Relaxed point defects in AlF3 (Cmcm)

Each is one defect in a periodic cell, named by the atoms that it adds and removes. Nearby atoms may have rearranged, and its site needn't be the most stable one. Unless it was free, the lattice is the bulk crystal's, which may come from another functional.

One interstitial Cu atom (Al18CuF54, charge +3), loosely relaxed in r2SCAN:
73
Lattice="3.4633 -5.9679 -7.0835 3.4633 5.9679 -7.0835 6.9266 0 7.0835" pbc="T T T"
F 6.957 0.332 -12.401
F 5.725 -1.243 -10.849
Al 6.875 0.089 -10.615
F 5.646 1.312 -10.373
F 8.226 1.253 -10.44
F 4.991 -2.705 -8.865
F 7.03 -0.341 -8.892
F 5.427 3.326 -8.838
F 6.943 -3.405 -7.363
F 5.678 1.212 -7.372
F 4.761 -4.719 -7.278
F 8.173 1.317 -7.277
Al 5.104 2.827 -7.193
Al 5.217 -2.965 -7.097
Al 8.664 -2.973 -7.069
Al 6.978 -0.026 -7.092
F 5.689 -1.247 -6.899
F 8.243 -1.244 -6.863
F 3.495 -2.536 -6.825
F 6.891 3.523 -6.731
F 4.855 4.73 -6.745
F 8.45 -3.274 -5.306
F 5.422 -3.248 -5.319
F 6.919 0.335 -5.326
F 4.993 2.672 -5.333
F 8.854 2.776 -5.313
Cu 6.156 4.616 -5.327
F 6.886 3.522 -3.92
F 4.861 4.729 -3.904
F 3.493 -2.534 -3.795
F 10.386 -2.518 -3.823
F 5.679 -1.253 -3.757
F 8.234 -1.236 -3.782
Al 12.083 -2.954 -3.558
Al 1.769 -2.923 -3.565
Al 6.963 -0.02 -3.556
Al 5.216 -2.965 -3.543
Al 8.669 -2.966 -3.54
Al 5.107 2.829 -3.46
Al 8.764 2.987 -3.524
F 8.16 1.327 -3.355
F 9.124 -4.7 -3.295
F 6.938 -3.399 -3.264
F 5.657 1.209 -3.315
F 3.423 2.556 -3.283
F 10.445 2.582 -3.256
F 4.972 -2.708 -1.751
F 8.888 -2.655 -1.779
F 6.958 -0.318 -1.778
F 5.41 3.283 -1.8
F 8.41 3.296 -1.801
F 6.983 -3.397 -0.275
F 10.343 2.562 -0.312
F 9.103 -4.663 -0.244
F 5.651 1.271 -0.24
F 8.188 1.291 -0.23
Al 10.334 -5.877 -0.021
Al 5.309 -2.987 -0.02
Al 8.698 -2.923 -0.007
Al 6.936 0.029 -0.011
Al 8.611 3.017 -0.008
F 5.634 -1.235 0.211
F 8.206 -1.217 0.227
F 9.184 4.72 0.21
F 6.915 3.452 0.256
F 8.487 -3.221 1.763
F 6.9 0.34 1.767
F 8.864 2.75 1.757
F 5.641 -1.231 3.328
F 8.209 -1.219 3.314
Al 6.943 0.029 3.544
F 8.196 1.283 3.749
F 6.985 -0.336 5.333

One interstitial Cu atom (Al48CuF144, charge +1), relaxed in r2SCAN:
193
Lattice="0 11.9358 -7.0835 0 11.9358 7.0835 13.8531 0 -7.0835" pbc="T T T"
F 13.849 12.259 -12.396
F 10.391 9.383 -10.861
F 13.85 15.349 -10.86
F 12.578 10.68 -10.835
Al 12.126 8.946 -10.634
Al 12.122 14.919 -10.631
F 8.207 13.188 -10.399
F 12.574 13.186 -10.401
F 10.39 14.485 -10.373
F 10.39 17.589 -8.853
F 8.854 9.23 -8.847
F 11.928 9.226 -8.847
F 6.955 11.616 -8.842
F 13.829 11.618 -8.844
F 8.481 15.169 -8.843
F 12.297 15.163 -8.843
F 9.132 7.225 -7.3
F 11.652 7.22 -7.3
F 6.926 8.54 -7.331
F 12.488 13.141 -7.282
F 5.672 13.2 -7.307
F 8.281 13.151 -7.282
F 10.388 14.42 -7.311
F 3.46 14.48 -7.33
F 9.11 19.161 -7.303
F 11.669 19.16 -7.302
F 13.851 20.456 -7.333
Al 12.122 2.978 -7.083
Al 10.388 5.942 -7.082
Al 5.177 8.945 -7.082
Al 8.641 8.921 -7.094
Al 12.142 8.913 -7.093
Cu 10.428 11.822 -7.059
Al 6.908 11.942 -7.083
Al 5.179 14.928 -7.084
Al 8.646 14.946 -7.076
Al 12.128 14.946 -7.076
Al 10.388 17.925 -7.085
Al 12.123 20.891 -7.084
F 9.107 4.71 -6.864
F 11.669 4.709 -6.864
F 10.394 9.457 -6.857
F 1.27 10.682 -6.866
F 5.686 10.669 -6.857
F 8.307 10.733 -6.886
F 12.484 10.727 -6.888
F 9.128 16.648 -6.867
F 11.649 16.647 -6.868
F 12.578 22.617 -6.866
F 13.85 3.415 -6.835
F 3.461 9.397 -6.835
F 6.926 15.334 -6.838
F 13.849 15.329 -6.839
F 8.849 2.713 -5.311
F 11.93 2.712 -5.312
F 3.464 6.289 -5.313
F 10.389 6.283 -5.316
F 1.538 8.69 -5.311
F 5.381 8.683 -5.315
F 8.482 8.709 -5.327
F 12.301 8.707 -5.327
F 6.953 12.251 -5.322
F 13.824 12.252 -5.325
F 1.914 14.649 -5.312
F 8.851 14.645 -5.317
F 11.926 14.641 -5.318
F 5.007 14.652 -5.316
F 10.388 18.232 -5.313
F 8.47 20.619 -5.313
F 12.311 20.619 -5.313
F 6.928 3.414 -3.777
F 2.19 4.713 -3.76
F 4.738 4.713 -3.76
F 9.116 4.711 -3.751
F 11.664 4.711 -3.751
F 3.463 9.388 -3.788
F 10.39 9.387 -3.799
F 5.658 10.68 -3.768
F 8.205 10.684 -3.766
F 12.571 10.684 -3.769
F 13.85 15.35 -3.794
F 6.926 15.351 -3.794
F 2.188 16.649 -3.76
F 4.736 16.649 -3.76
F 11.661 16.648 -3.767
F 9.114 16.65 -3.764
F 8.204 22.616 -3.753
F 1.271 10.681 -3.748
Al 8.655 20.883 -3.551
Al 5.191 2.985 -3.542
Al 8.657 2.984 -3.547
Al 3.465 5.968 -3.541
Al 10.389 5.967 -3.542
Al 1.735 8.95 -3.541
Al 5.192 8.95 -3.541
Al 8.657 8.952 -3.535
Al 12.122 8.952 -3.535
Al 0.003 11.937 -3.549
Al 6.923 11.936 -3.534
Al 1.734 14.921 -3.543
Al 5.191 14.923 -3.542
Al 8.653 14.926 -3.534
Al 12.123 14.924 -3.534
Al 3.461 17.904 -3.541
Al 10.389 17.903 -3.542
Al 5.193 20.886 -3.541
F 5.659 1.256 -3.312
F 2.191 7.224 -3.321
F 4.739 7.224 -3.324
F 9.116 7.225 -3.336
F 11.663 7.226 -3.337
F -0.001 8.522 -3.287
F 6.93 8.522 -3.307
F 13.85 8.523 -3.308
F 1.269 13.191 -3.315
F 5.655 13.191 -3.335
F 8.201 13.192 -3.33
F 12.575 13.19 -3.331
F 3.462 14.485 -3.296
F 10.388 14.488 -3.303
F 2.188 19.16 -3.323
F 4.736 19.16 -3.322
F 9.117 19.16 -3.316
F 11.663 19.159 -3.317
F 6.929 20.457 -3.286
F 1.537 3.246 -1.773
F 5.38 3.253 -1.768
F 3.466 5.647 -1.77
F 1.921 9.223 -1.766
F 5.012 9.223 -1.771
F 8.85 9.222 -1.772
F 11.929 9.222 -1.773
F 6.929 11.612 -1.771
F 13.849 11.611 -1.773
F 1.544 15.19 -1.768
F 5.386 15.181 -1.772
F 8.467 15.188 -1.77
F 12.309 15.187 -1.77
F 3.461 17.584 -1.77
F 10.39 17.576 -1.77
F 1.914 21.16 -1.772
F 5.006 21.159 -1.766
F 1.27 1.255 -0.218
F 2.185 7.219 -0.218
F 4.733 7.229 -0.215
F 0.004 8.536 -0.248
F 6.93 8.521 -0.248
F 1.252 13.203 -0.226
F 5.654 13.189 -0.217
F 8.2 13.189 -0.218
F 12.577 13.188 -0.219
F 3.463 14.48 -0.247
F 10.389 14.49 -0.246
F 2.195 19.165 -0.215
F 4.743 19.156 -0.218
Al 0 0 -0.001
Al 1.727 2.983 0
Al 3.464 5.968 0.001
Al 1.752 8.944 0.002
Al 5.2 8.953 0.001
Al 8.657 8.957 -0.001
Al 0.025 11.941 -0.002
Al 6.925 11.936 0.001
Al 1.745 14.932 -0.001
Al 5.197 14.918 0.001
Al 8.655 14.914 0.001
Al 3.463 17.905 0
Al 1.728 20.89 0
F 2.193 4.709 0.215
F 4.743 4.718 0.219
F 3.467 9.396 0.249
F 10.39 9.381 0.246
F 1.245 10.669 0.225
F 5.656 10.681 0.219
F 8.201 10.683 0.219
F 6.927 15.35 0.249
F 4.731 16.644 0.216
F 2.18 16.656 0.218
F 3.461 6.29 1.771
F 1.546 8.685 1.768
F 5.39 8.689 1.773
F 6.93 12.26 1.773
F 5.011 14.649 1.773
F 1.917 14.653 1.766
F 3.464 9.389 3.296
F 1.266 10.68 3.313
F 5.658 10.681 3.338
Al 1.735 8.952 3.543
Al 0.001 11.936 3.548
Al 6.925 11.937 3.537
Al 1.733 14.922 3.541
F 1.269 13.191 3.746
F 3.462 14.484 3.786

One interstitial Cu atom (Al48CuF144, charge -1), relaxed in r2SCAN:
193
Lattice="0 11.9358 -7.0835 0 11.9358 7.0835 13.8531 0 -7.0835" pbc="T T T"
F 10.389 9.39 -10.877
F 12.582 10.68 -10.844
Al 12.12 8.951 -10.624
Al 12.12 14.92 -10.622
F 8.194 13.191 -10.41
F 12.583 13.191 -10.408
F 10.389 14.483 -10.38
F 8.838 9.203 -8.863
F 11.941 9.204 -8.862
F 6.898 11.611 -8.864
F 8.455 15.207 -8.867
F 12.324 15.206 -8.866
F 10.389 17.583 -8.859
F 8.146 13.22 -7.353
F 12.633 13.221 -7.351
F 10.39 14.547 -7.379
F 9.1 7.201 -7.307
F 11.678 7.202 -7.307
F 6.914 8.492 -7.339
F 5.628 13.187 -7.307
F 3.462 14.493 -7.33
F 9.119 19.163 -7.296
F 11.66 19.162 -7.296
Al 12.121 2.985 -7.085
Al 10.389 5.97 -7.082
Al 8.655 8.943 -7.081
Al 12.124 8.943 -7.08
Al 5.198 8.953 -7.085
Al 6.927 11.938 -7.079
Al 13.851 11.939 -7.078
Al 5.198 14.916 -7.085
Al 8.661 14.916 -7.084
Al 12.118 14.917 -7.082
Al 10.389 17.898 -7.086
Al 12.12 20.887 -7.085
F 9.121 4.708 -6.854
F 11.659 4.709 -6.854
F 10.389 9.314 -6.864
F 8.138 10.641 -6.902
F 12.64 10.641 -6.901
F 1.278 10.676 -6.857
F 5.629 10.68 -6.875
F 6.914 15.367 -6.854
F 9.104 16.665 -6.883
F 11.675 16.666 -6.883
F 12.583 22.615 -6.865
F 3.461 9.376 -6.834
F 8.845 2.71 -5.313
F 11.935 2.711 -5.312
F 3.462 6.29 -5.312
F 10.389 6.296 -5.313
F 1.545 8.676 -5.312
F 5.383 8.681 -5.313
F 8.45 8.655 -5.314
F 12.33 8.656 -5.313
Cu 10.391 12.035 -5.307
F 0.004 12.254 -5.312
F 6.879 12.265 -5.313
F 1.928 14.655 -5.312
F 5.005 14.657 -5.312
F 8.802 14.729 -5.312
F 11.977 14.729 -5.311
F 10.39 18.222 -5.313
F 8.467 20.624 -5.314
F 12.312 20.624 -5.312
F 6.923 3.416 -3.797
F 2.195 4.712 -3.759
F 4.74 4.718 -3.763
F 9.12 4.708 -3.772
F 11.659 4.708 -3.772
F 10.39 9.313 -3.762
F 3.462 9.376 -3.79
F 1.276 10.676 -3.768
F 5.631 10.681 -3.754
F 0.003 15.35 -3.796
F 6.914 15.369 -3.771
F 4.732 16.648 -3.76
F 2.187 16.652 -3.763
F 8.196 22.615 -3.762
F 8.139 10.642 -3.728
F 12.642 10.641 -3.725
F 9.104 16.668 -3.744
F 11.676 16.667 -3.743
Al 6.922 -0.001 -3.54
Al 5.194 2.987 -3.543
Al 8.658 2.985 -3.54
Al 3.462 5.967 -3.541
Al 10.39 5.97 -3.543
Al 1.732 8.949 -3.542
Al 8.655 8.943 -3.547
Al 12.124 8.944 -3.546
Al 5.199 8.953 -3.541
Al 0.003 11.935 -3.539
Al 6.928 11.939 -3.546
Al 1.732 14.921 -3.543
Al 5.198 14.917 -3.54
Al 8.661 14.918 -3.541
Al 12.118 14.917 -3.54
Al 3.464 17.902 -3.541
Al 10.39 17.899 -3.539
Al 5.194 20.884 -3.543
Al 8.659 20.887 -3.541
F 5.648 1.257 -3.331
F 2.185 7.217 -3.322
F 4.73 7.222 -3.322
F 9.101 7.202 -3.318
F 11.679 7.202 -3.318
F 0.003 8.518 -3.301
F 6.915 8.492 -3.287
F 1.279 13.192 -3.33
F 5.629 13.188 -3.318
F 8.146 13.223 -3.27
F 12.634 13.221 -3.269
F 3.462 14.493 -3.295
F 2.197 19.157 -3.32
F 4.741 19.153 -3.323
F 9.119 19.162 -3.329
F 11.66 19.163 -3.328
F 6.923 20.453 -3.302
F 10.389 14.55 -3.244
F 1.549 3.256 -1.765
F 5.377 3.255 -1.776
F 3.464 5.645 -1.77
F 1.926 9.213 -1.774
F 5 9.215 -1.767
F 8.839 9.205 -1.765
F 11.941 9.204 -1.763
F 0.03 11.611 -1.78
F 6.896 11.611 -1.762
F 1.549 15.19 -1.776
F 5.377 15.19 -1.765
F 8.455 15.21 -1.758
F 12.324 15.21 -1.757
F 3.463 17.58 -1.77
F 10.389 17.584 -1.766
F 1.926 21.149 -1.766
F 5 21.149 -1.775
F 0.011 8.491 -0.256
F 1.279 1.257 -0.209
F 2.196 7.221 -0.217
F 4.741 7.218 -0.217
F 6.924 8.519 -0.242
F 1.297 13.188 -0.222
F 5.648 13.193 -0.209
F 8.195 13.191 -0.215
F 12.585 13.192 -0.214
F 3.465 14.493 -0.246
F 10.39 14.482 -0.245
F 2.185 19.153 -0.216
F 4.729 19.158 -0.219
F 0.003 20.454 -0.241
Al 0.004 -0.001 -0.002
Al 1.733 2.986 0.002
Al 3.465 5.967 0.001
Al 5.194 8.949 0.001
Al 1.727 8.952 0
Al 8.66 8.952 -0.002
Al 6.923 11.935 -0.003
Al 1.728 14.916 -0.001
Al 5.194 14.922 0.002
Al 8.659 14.92 -0.002
Al 3.462 17.902 0.001
Al 1.732 20.884 0.002
F 2.187 4.717 0.221
F 4.732 4.712 0.216
F 3.465 9.377 0.249
F 1.295 10.68 0.211
F 5.65 10.676 0.226
F 8.198 10.681 0.217
F 0.012 15.368 0.231
F 2.194 16.648 0.218
F 4.74 16.653 0.22
F 0.004 3.415 0.257
F 10.39 9.391 0.251
F 6.923 15.351 0.256
F 3.465 6.29 1.771
F 1.544 8.681 1.771
F 5.382 8.675 1.77
F 0.047 12.265 1.772
F 6.923 12.255 1.771
F 1.922 14.656 1.772
F 4.999 14.657 1.771
F 3.465 9.376 3.293
F 1.297 10.681 3.333
F 5.648 10.676 3.314
F 0.012 15.368 3.314
Al 1.728 8.952 3.543
Al 0 11.939 3.538
Al 1.728 14.916 3.545
F 0.012 8.491 3.796
F 1.299 13.187 3.767
F 3.465 14.494 3.789
F 0.03 11.611 5.322

One interstitial Cu atom (Al48CuF144, atomic moments summing to 0.4 μB), relaxed in r2SCAN:
193
Lattice="0 11.9358 -7.0835 0 11.9358 7.0835 13.8531 0 -7.0835" pbc="T T T"
F 10.389 9.382 -10.873
F 12.58 10.68 -10.845
Al 12.121 8.952 -10.626
Al 12.12 14.917 -10.627
F 8.198 13.191 -10.403
F 12.58 13.19 -10.403
F 10.389 14.488 -10.376
F 8.847 9.216 -8.856
F 11.933 9.218 -8.855
F 6.92 11.61 -8.856
F 8.467 15.193 -8.857
F 12.311 15.189 -8.857
F 10.389 17.579 -8.856
F 9.114 7.217 -7.3
F 11.664 7.216 -7.304
F 6.923 8.515 -7.331
F 5.647 13.191 -7.301
F 8.188 13.197 -7.312
F 12.59 13.196 -7.309
F 3.461 14.49 -7.333
F 10.389 14.499 -7.336
F 9.117 19.16 -7.303
F 11.662 19.16 -7.304
Al 12.121 2.982 -7.083
Al 10.389 5.963 -7.083
Al 8.653 8.944 -7.088
Al 12.127 8.942 -7.087
Al 5.192 8.951 -7.084
Al 6.92 11.936 -7.087
Al 5.192 14.92 -7.085
Al 8.654 14.923 -7.086
Al 12.124 14.924 -7.086
Al 10.389 17.904 -7.084
Al 12.121 20.887 -7.083
F 9.117 4.708 -6.862
F 11.661 4.709 -6.863
F 1.272 10.678 -6.864
F 5.65 10.679 -6.864
F 8.189 10.672 -6.875
F 12.592 10.67 -6.871
F 9.116 16.65 -6.867
F 11.663 16.652 -6.868
F 12.58 22.615 -6.865
F 3.462 9.381 -6.833
F 10.39 9.366 -6.844
F 6.923 15.352 -6.839
F 8.849 2.711 -5.313
F 11.93 2.711 -5.313
F 3.464 6.292 -5.313
F 10.39 6.292 -5.313
F 1.54 8.681 -5.312
F 5.386 8.681 -5.313
F 8.469 8.686 -5.313
F 12.309 8.68 -5.313
Cu 10.39 11.978 -5.332
F -0.001 12.26 -5.313
F 6.926 12.256 -5.313
F 1.922 14.65 -5.313
F 5.005 14.652 -5.313
F 8.836 14.663 -5.313
F 11.942 14.665 -5.313
F 10.39 18.228 -5.313
F 8.467 20.618 -5.313
F 12.312 20.618 -5.313
F 6.926 3.413 -3.793
F 2.192 4.712 -3.763
F 4.736 4.713 -3.764
F 9.117 4.709 -3.766
F 11.661 4.709 -3.766
F 3.462 9.381 -3.791
F 10.389 9.368 -3.783
F 1.272 10.679 -3.763
F 5.652 10.678 -3.765
F 8.189 10.673 -3.754
F 12.592 10.672 -3.756
F -0.001 15.348 -3.791
F 6.923 15.354 -3.788
F 2.19 16.647 -3.763
F 4.735 16.648 -3.764
F 9.115 16.651 -3.76
F 11.663 16.651 -3.759
F 8.198 22.615 -3.762
Al 5.195 2.984 -3.543
Al 8.657 2.982 -3.543
Al 3.463 5.967 -3.542
Al 10.39 5.963 -3.543
Al 8.653 8.944 -3.538
Al 12.126 8.944 -3.539
Al 1.731 8.951 -3.542
Al 5.192 8.95 -3.542
Al 0.001 11.935 -3.542
Al 6.921 11.937 -3.54
Al 1.731 14.919 -3.542
Al 5.193 14.921 -3.542
Al 8.655 14.924 -3.54
Al 12.123 14.923 -3.54
Al 3.463 17.903 -3.542
Al 10.389 17.904 -3.542
Al 5.195 20.886 -3.542
Al 8.657 20.887 -3.543
F 5.653 1.256 -3.322
F 2.191 7.223 -3.32
F 4.734 7.223 -3.321
F 9.115 7.218 -3.325
F 11.663 7.218 -3.322
F 0 8.521 -3.293
F 6.923 8.515 -3.295
F 1.273 13.191 -3.321
F 5.649 13.192 -3.325
F 8.189 13.197 -3.314
F 12.59 13.196 -3.315
F 3.462 14.491 -3.294
F 10.389 14.499 -3.291
F 2.192 19.159 -3.32
F 4.736 19.158 -3.321
F 9.117 19.159 -3.321
F 11.661 19.16 -3.321
F 6.926 20.456 -3.293
F 1.54 3.254 -1.771
F 5.385 3.252 -1.772
F 3.463 5.642 -1.771
F 1.922 9.22 -1.771
F 5.004 9.221 -1.771
F 8.847 9.216 -1.77
F 11.933 9.219 -1.77
F 0.004 11.61 -1.772
F 6.919 11.611 -1.77
F 1.54 15.189 -1.772
F 5.385 15.188 -1.771
F 8.467 15.192 -1.77
F 12.311 15.19 -1.77
F 3.463 17.578 -1.771
F 10.388 17.579 -1.771
F 1.922 21.156 -1.77
F 5.003 21.156 -1.771
F 10.389 14.487 -0.25
F 1.272 1.256 -0.219
F 2.191 7.222 -0.219
F 4.736 7.223 -0.22
F 0.004 8.514 -0.249
F 6.926 8.521 -0.249
F 1.277 13.192 -0.22
F 5.653 13.191 -0.219
F 8.198 13.19 -0.222
F 12.581 13.19 -0.221
F 3.464 14.49 -0.25
F 2.19 19.158 -0.219
F 4.734 19.159 -0.22
F -0.001 20.456 -0.249
Al 0 -0.001 0
Al 1.73 2.985 0
Al 3.463 5.967 0
Al 1.734 8.95 0
Al 5.195 8.951 0
Al 8.658 8.952 0
Al 0.007 11.936 -0.002
Al 6.925 11.935 0
Al 1.733 14.921 -0.001
Al 5.195 14.919 0
Al 8.658 14.917 0
Al 3.463 17.903 0
Al 1.731 20.886 0
F 2.189 4.712 0.22
F 4.734 4.712 0.219
F 3.464 9.381 0.25
F 10.39 9.382 0.248
F 1.276 10.678 0.219
F 5.654 10.678 0.22
F 8.199 10.68 0.217
F 6.926 15.348 0.249
F 0.003 15.352 0.245
F 2.191 16.648 0.22
F 4.736 16.648 0.219
F -0.001 3.413 0.25
F 3.462 6.292 1.771
F 1.541 8.682 1.771
F 5.387 8.68 1.77
F 0.005 12.258 1.771
F 6.927 12.259 1.77
F 1.921 14.65 1.77
F 5.004 14.651 1.77
F 3.464 9.38 3.292
F 1.276 10.679 3.322
F 5.654 10.678 3.319
F 0.002 15.351 3.296
Al 1.734 8.951 3.542
Al 0.006 11.936 3.543
Al 6.925 11.935 3.541
Al 1.733 14.92 3.542
F 0.003 8.516 3.789
F 1.277 13.191 3.763
F 3.464 14.49 3.79
F 0.003 11.61 5.313

One interstitial Cu atom (Al48CuF144, charge +2, atomic moments summing to 1 μB), loosely relaxed in r2SCAN:
193
Lattice="0 11.9358 -7.0835 0 11.9358 7.0835 13.8531 0 -7.0835" pbc="T T T"
F 13.837 12.248 -12.396
F 10.383 9.385 -10.859
F 13.851 15.344 -10.87
F 12.569 10.675 -10.825
Al 12.117 8.953 -10.628
Al 6.937 11.938 -10.628
Al 13.851 11.936 -10.625
Al 12.129 14.9 -10.625
F 8.214 13.172 -10.39
F 12.573 13.178 -10.395
F 10.393 14.488 -10.377
F 13.835 8.523 -10.343
F 8.468 15.169 -8.851
F 12.304 15.18 -8.852
F 10.412 17.581 -8.86
F 8.866 9.246 -8.826
F 11.888 9.219 -8.821
F 6.977 11.587 -8.82
F 13.838 11.601 -8.845
F 13.836 20.457 -7.363
F 9.116 7.169 -7.306
F 11.619 7.259 -7.27
F 6.881 8.504 -7.337
F 5.601 13.208 -7.303
F 8.204 13.166 -7.263
F 12.564 13.177 -7.288
F 10.384 14.477 -7.321
F 9.124 19.168 -7.331
F 11.662 19.165 -7.311
Al 8.572 8.802 -7.168
Al 13.852 0 -7.083
Al 12.129 2.964 -7.082
Al 10.418 5.906 -7.078
Al 12.222 8.922 -7.104
Al 5.127 8.954 -7.081
Al 6.851 12.007 -7.104
Al 8.661 14.94 -7.085
Al 12.125 14.924 -7.083
Al 5.176 14.963 -7.084
Al 10.398 17.905 -7.079
Al 12.118 20.888 -7.078
F 9.124 4.696 -6.862
F 11.7 4.711 -6.854
F 1.259 10.676 -6.87
F 5.706 10.667 -6.851
F 11.661 16.65 -6.859
F 9.113 16.661 -6.872
F 12.569 22.61 -6.885
F 13.851 3.409 -6.838
F 3.439 9.419 -6.813
F 12.55 10.667 -6.847
F 6.927 15.333 -6.838
F 13.851 15.339 -6.833
F 10.346 9.464 -6.727
F 8.302 10.683 -6.747
F 8.845 2.691 -5.312
F 11.933 2.702 -5.312
F 3.456 6.293 -5.312
F 10.383 6.283 -5.312
F 8.451 8.646 -5.313
F 1.507 8.684 -5.311
F 5.379 8.703 -5.311
F 12.291 8.701 -5.311
Cu 9.633 10.609 -5.312
F 6.944 12.237 -5.312
F 13.835 12.238 -5.312
F 8.848 14.648 -5.312
F 11.923 14.641 -5.313
F 1.918 14.654 -5.312
F 5.008 14.671 -5.312
F 10.38 18.246 -5.311
F 8.46 20.601 -5.311
F 12.305 20.619 -5.311
F 10.344 9.464 -3.896
F 8.302 10.682 -3.879
F 6.934 3.405 -3.783
F 2.182 4.713 -3.759
F 4.734 4.713 -3.764
F 9.123 4.697 -3.764
F 11.7 4.71 -3.772
F 3.439 9.418 -3.808
F 1.259 10.676 -3.756
F 5.706 10.667 -3.772
F 12.549 10.667 -3.779
F 6.926 15.333 -3.786
F 13.851 15.338 -3.789
F 11.66 16.649 -3.766
F 2.193 16.657 -3.759
F 4.75 16.678 -3.764
F 9.112 16.662 -3.751
F 8.208 22.608 -3.748
Al 8.659 20.883 -3.558
Al 5.196 2.984 -3.542
Al 8.661 2.965 -3.544
Al 10.418 5.906 -3.546
Al 3.45 5.961 -3.543
Al 8.572 8.802 -3.456
Al 12.222 8.922 -3.518
Al 1.709 8.95 -3.54
Al 5.126 8.954 -3.541
Al 6.85 12.007 -3.52
Al 1.727 14.925 -3.541
Al 8.66 14.94 -3.54
Al 12.124 14.923 -3.543
Al 5.176 14.962 -3.539
Al 3.464 17.914 -3.541
Al 10.398 17.906 -3.544
Al 5.207 20.89 -3.54
F 11.618 7.259 -3.352
F 8.203 13.165 -3.361
F 5.671 1.249 -3.293
F 2.185 7.233 -3.323
F 4.72 7.233 -3.328
F 9.116 7.169 -3.319
F 6.881 8.504 -3.286
F 1.269 13.189 -3.32
F 5.601 13.208 -3.32
F 12.565 13.176 -3.335
F 3.46 14.508 -3.295
F 10.383 14.474 -3.306
F 2.207 19.174 -3.318
F 4.744 19.175 -3.318
F 9.125 19.169 -3.29
F 11.662 19.165 -3.311
F 6.941 20.46 -3.257
F 1.541 3.249 -1.772
F 5.385 3.262 -1.769
F 3.466 5.654 -1.771
F 1.934 9.23 -1.77
F 4.997 9.239 -1.779
F 8.865 9.242 -1.797
F 11.888 9.219 -1.801
F 6.976 11.586 -1.803
F 13.838 11.602 -1.78
F 1.541 15.186 -1.769
F 5.386 15.198 -1.771
F 8.469 15.167 -1.773
F 12.302 15.179 -1.773
F 3.468 17.59 -1.769
F 10.414 17.58 -1.763
F 1.935 21.166 -1.769
F 4.996 21.175 -1.76
F 0.042 8.487 -0.251
F 6.94 8.525 -0.282
F 1.27 1.254 -0.22
F 3.46 2.574 -0.246
F 2.205 7.238 -0.22
F 4.742 7.24 -0.221
F 1.277 13.188 -0.214
F 5.67 13.185 -0.245
F 8.213 13.172 -0.232
F 12.575 13.179 -0.228
F 3.468 14.485 -0.245
F 10.393 14.488 -0.247
F 2.186 19.168 -0.214
F 4.721 19.168 -0.209
Al 1.727 2.99 0.002
Al 3.464 5.979 0.001
Al 8.659 8.947 0.02
Al 1.779 8.961 0.001
Al 5.206 8.955 0.002
Al 0.012 11.948 -0.005
Al 6.936 11.938 0.004
Al 1.736 14.921 0.001
Al 5.196 14.919 0.002
Al 8.661 14.9 0.004
Al 3.45 17.896 0.003
Al 1.709 20.885 0.001
F 2.194 4.721 0.217
F 4.751 4.743 0.222
F 10.383 9.385 0.237
F 1.254 10.67 0.221
F 5.671 10.684 0.195
F 8.208 10.672 0.207
F 6.934 15.341 0.242
F 2.182 16.649 0.218
F 4.734 16.648 0.223
F 3.487 9.413 0.259
F 3.467 6.306 1.772
F 1.561 8.696 1.772
F 5.425 8.7 1.772
F 6.938 12.252 1.772
F 1.922 14.649 1.771
F 5.021 14.633 1.772
F 3.488 9.413 3.286
F 1.255 10.67 3.322
F 5.673 10.683 3.349
Al 1.78 8.962 3.543
Al 0.012 11.947 3.547
Al 1.736 14.92 3.541
F 0.043 8.488 3.795
F 1.277 13.187 3.759
F 3.468 14.486 3.789
